HfZr3GaSi (C2)

HfZr3GaSi was modelled from Zr4GaSi (I422; itself a constructed crystal) by replacing 25% of the Zr by Hf in an ordered pattern.

r2SCAN: meta-GGA DFT, gave the structure
HISS: hybrid DFT, relaxed for itself
PBEsol: plane-wave DFT, relaxed for itself
PET-MAD-S 1.6: machine-learned potential, relaxed for itself

Computing times, on virtual CPUs of a shared AMD EPYC server
Method | k-points | One run
r2SCAN | 9×9×9 | 3.6 min on 1 CPU
PBEsol | 9×9×9 | 2.3 min on 1 CPU
r2SCAN+SOC | 9×9×9 | 2.5 min on 4 CPUs
HISS | 7×7×7 | 1.9 min on 6 CPUs
PET-MAD-S 1.6 | n/a | under 1 s on 1 CPU
One run is the wall time to compute the 6-atom cell from scratch, at fixed geometry with those k-points, plus any analysis of its bands, orbitals and charges, which differs between methods.

HISS tends to make a metal's bands too wide and its moments too large, so a GGA is often nearer to measurement. HISS is a doubly range-separated hybrid on PBE, with exact exchange only at middle range. The density of states is a broadened average over interpolated bands, and can be 20% or more from the value at the Fermi level itself.

The crystal is monoclinic (C2). Its primitive cell in fractional coordinates:
a, b, c = 5.396, 5.394, 5.422 Å; α, β, γ = 104.08°, 104.09°, 120.72°
Si 0.4997 0.4997 0.9994
Ga 0 0 0.9999
Hf 0.9064 0.4064 0.8127
Zr 0.405 0.5957 0.5003
Zr 0.5937 0.0937 0.1873
Zr 0.0953 0.9046 0.5003

Property | Method and value
Formation energy (eV/atom) | r2SCAN gives −0.670, PBEsol gives −0.660, PET-MAD-S 1.6 gives −0.674
Volume per atom (Å³) | r2SCAN gives 19.68, HISS gives 19.68, PBEsol gives 19.12, PET-MAD-S 1.6 gives 19.85
Bulk modulus (GPa) | r2SCAN gives 124, PBEsol gives 127, PET-MAD-S 1.6 gives 100
Density of states within 0.4 eV of E_F (states/eV per atom) | r2SCAN gives 0.74, HISS gives 0.55, PBEsol gives 0.81
Shear modulus (GPa) | r2SCAN gives 81, PBEsol gives 80, PET-MAD-S 1.6 gives 66
Debye temperature from elasticity (K) | r2SCAN gives 395, PBEsol gives 390, PET-MAD-S 1.6 gives 358

It has no band gap in r2SCAN, and the states at the Fermi level are mainly Zr d and Hf d. It has none in HISS either.

At 0 K, PBEsol finds no imaginary vibration at the zone centre.